KCuH3 (I4/mmm)

KCuH3 was derived from KAuH3 (I4/mmm; itself a constructed crystal) by replacing Au by Cu.

We optimised the atoms and lattice with plane-wave r2SCAN in VASP, keeping the symmetry. We then ran G0W0@r2SCAN (VASP) on the result. For comparison we relaxed it with PBEsol (VASP).

Computing times, on virtual CPUs of a shared Intel Xeon server
Method | k-points | One run
r2SCAN (VASP) | 6×6×6 | not given
r2SCAN (GPAW) | 6×6×6 | 2.1 min on 2 CPUs
PBEsol (VASP) | 6×6×6 | not given
SCAN (GPAW) | 6×6×6 | 6.1 min on 2 CPUs
MS1 (VASP) | 6×6×6 | not given
HSEsol (VASP) | 3×3×3 | not given
G0W0@r2SCAN (VASP) | 4×4×4 | not given
One run is the wall time to compute the 10-atom cell from scratch, at fixed geometry with those k-points, plus any analysis of its bands, orbitals and charges, which differs between methods. Semilocal runs correct the energies, forces and stresses of HSEsol (VASP) for a coarse k-mesh, and a single run's time leaves them out.

A machine-learned potential finds that this structure, once disturbed, distorts and gains at least 5 meV per atom. The G0W0@r2SCAN k-mesh misses a band edge, which was reached by a step of 0.12 eV along the r2SCAN bands.

The crystal is tetragonal, I4/mmm (No. 139), with a = 5.312 Å, c = 8.416 Å. Its sites are H 4e (0, 0, 0.185), 8h (0.292, 0.292, 0); K 4d (0, 1/2, 1/4); Cu 2a (0, 0, 0), 2b (0, 0, 1/2).

Property | Method and value
Band gap (eV) | r2SCAN gives 0.53, G0W0@r2SCAN gives 1.06, PBEsol gives 0.04
Formation energy (eV/atom) | r2SCAN gives −0.068, PBEsol gives −0.051
Volume per atom (Å³) | r2SCAN gives 11.87, PBEsol gives 11.23
Harmonic-mean hole mass (m_e) | r2SCAN gives 0.25

In r2SCAN the gap is indirect; the conduction edge is mainly Cu d and H s. Local-orbital vdW-DF2 in the program SIESTA disagrees on the volume per atom, giving 13.76 Å³. The hybrid HSEsol in the program VASP disagrees on the band gap, giving 1.47 eV. evGW0@r2SCAN in the program VASP has no result, as its cycles of GW didn't settle.

At 0 K, r2SCAN finds almost no stiffness against one strain, though local-orbital vdW-DF2 in the program SIESTA finds no imaginary vibration at the zone centre.